Relaxed crystal structures

LaRuSiO (P4/nmm), relaxed in PBEsol:
{"group": "P4/nmm", "origin": 2, "cell": {"a": 4.195, "c": 8.02}, "sites": [["La", "2c", 0.25, 0.25, 0.1431], ["Ru", "2b", 0.75, 0.25, 0.5], ["Si", "2c", 0.25, 0.25, 0.6222], ["O", "2a", 0.75, 0.25, 0]]}

LaIrSiO (P4/nmm), relaxed in r2SCAN:
{"group": "P4/nmm", "origin": 2, "cell": {"a": 4.098, "c": 8.639}, "sites": [["La", "2c", 0.25, 0.25, 0.1396], ["Ir", "2b", 0.75, 0.25, 0.5], ["Si", "2c", 0.25, 0.25, 0.638], ["O", "2a", 0.75, 0.25, 0]]}

LaPtAlO (P4/nmm), relaxed in PBEsol:
{"group": "P4/nmm", "origin": 2, "cell": {"a": 4.102, "c": 8.917}, "sites": [["La", "2c", 0.25, 0.25, 0.1312], ["Pt", "2b", 0.75, 0.25, 0.5], ["Al", "2c", 0.25, 0.25, 0.6545], ["O", "2a", 0.75, 0.25, 0]]}

LaPtBeO (P4/nmm), relaxed in PBEsol:
{"group": "P4/nmm", "origin": 2, "cell": {"a": 4.073, "c": 8.06}, "sites": [["La", "2c", 0.25, 0.25, 0.149], ["Pt", "2b", 0.75, 0.25, 0.5], ["Be", "2c", 0.25, 0.25, 0.6125], ["O", "2a", 0.75, 0.25, 0]]}

LaRhSiO (P4/nmm), relaxed in r2SCAN:
{"group": "P4/nmm", "origin": 2, "cell": {"a": 4.089, "c": 8.668}, "sites": [["La", "2c", 0.25, 0.25, 0.1394], ["Rh", "2b", 0.75, 0.25, 0.5], ["Si", "2c", 0.25, 0.25, 0.6347], ["O", "2a", 0.75, 0.25, 0]]}

LaRuSiF (P4/nmm), relaxed in r2SCAN:
{"group": "P4/nmm", "origin": 2, "cell": {"a": 4.214, "c": 8.038}, "sites": [["La", "2c", 0.25, 0.25, 0.1874], ["Ru", "2b", 0.75, 0.25, 0.5], ["Si", "2c", 0.25, 0.25, 0.6327], ["F", "2a", 0.75, 0.25, 0]]}

La2Ru2Si2O (P-4m2), relaxed in PBEsol:
{"group": "P-4m2", "cell": {"a": 4.164, "c": 7.581}, "sites": [["La", "2g", 0, 0.5, 0.1645], ["Ru", "1c", 0.5, 0.5, 0.5], ["Ru", "1d", 0, 0, 0.5], ["Si", "2g", 0, 0.5, 0.6444], ["O", "1a", 0, 0, 0]]}

LaRuGeF (P4/nmm), relaxed in r2SCAN:
{"group": "P4/nmm", "origin": 2, "cell": {"a": 4.28, "c": 7.932}, "sites": [["La", "2c", 0.25, 0.25, 0.1865], ["Ru", "2b", 0.75, 0.25, 0.5], ["Ge", "2c", 0.25, 0.25, 0.6473], ["F", "2a", 0.75, 0.25, 0]]}
